Relaxed structures: P42/nmc ZrO2(001) on Fm-3m TbN(100)

1 cell of ZrO2(001) on 1 of TbN(100), with [010] along [011]; the film is strained by −3.3% and −3.3% in the plane and +1.7% along its normal. The learned potential PET-MAD placed the film on the substrate, for up to three pairs of terminations. DFT then relaxed up to 6 Å on each side of the interface, with the rest of the substrate held and the rest of the film rigid, and the same atoms of each slab alone.

The interface (9 N, 14 O, 9 Tb and 7 Zr atoms), relaxed in r2SCAN+rVV10:
39
Lattice="3.4758 0 0 0 3.4758 0 0 0 53.76" pbc="T T F"
Tb 0 3.474 7.125
N 1.733 1.734 7.159
Tb 1.742 1.739 9.498
N 3.47 3.474 9.482
Tb 0 0 11.941
N 1.738 1.738 11.941
N 0 0 14.399
Tb 1.738 1.738 14.399
Tb 0 0 16.857
N 1.738 1.738 16.857
N 0 0 19.315
Tb 1.738 1.738 19.315
Tb 0 0 21.773
N 1.738 1.738 21.773
Tb 1.721 1.738 24.226
N 0.003 3.475 24.22
Tb 3.435 3.475 26.65
N 1.758 1.738 26.669
O 0.516 0 28.822
Zr 1.184 1.738 29.623
O 2.927 1.738 30.661
O 1.222 0 31.252
Zr 2.96 3.467 32.294
O 2.952 1.73 33.352
O 1.213 3.466 33.888
Zr 1.212 1.728 34.949
O 2.95 1.729 36.022
O 1.213 3.467 36.522
Zr 2.95 3.465 37.595
O 2.948 1.728 38.669
O 1.208 3.466 39.168
Zr 1.212 1.728 40.24
O 2.95 1.729 41.289
O 1.213 3.467 41.856
Zr 2.949 3.461 42.901
O 2.96 1.725 43.921
O 1.222 3.463 44.599
Zr 1.224 1.725 45.593
O 2.962 1.729 46.594

The strained slab of P42/nmc ZrO2(001) alone (14 O and 7 Zr atoms), relaxed in r2SCAN+rVV10:
21
Lattice="3.4758 0 0 0 3.4758 0 0 0 32" pbc="T T F"
O 1.17 3.461 7.005
Zr 1.171 1.723 7.996
O 2.909 1.724 8.99
O 1.171 3.462 9.671
Zr 2.909 3.459 10.693
O 2.906 1.721 11.738
O 1.168 3.459 12.302
Zr 1.172 1.721 13.355
O 2.909 1.721 14.428
O 1.172 3.46 14.928
Zr 2.909 3.457 16.001
O 2.907 1.72 17.074
O 1.168 3.458 17.573
Zr 1.172 1.721 18.645
O 2.909 1.721 19.695
O 1.172 3.46 20.262
Zr 2.909 3.454 21.307
O 2.919 1.717 22.327
O 1.182 3.455 23.005
Zr 1.184 1.718 23.999
O 2.922 1.721 25
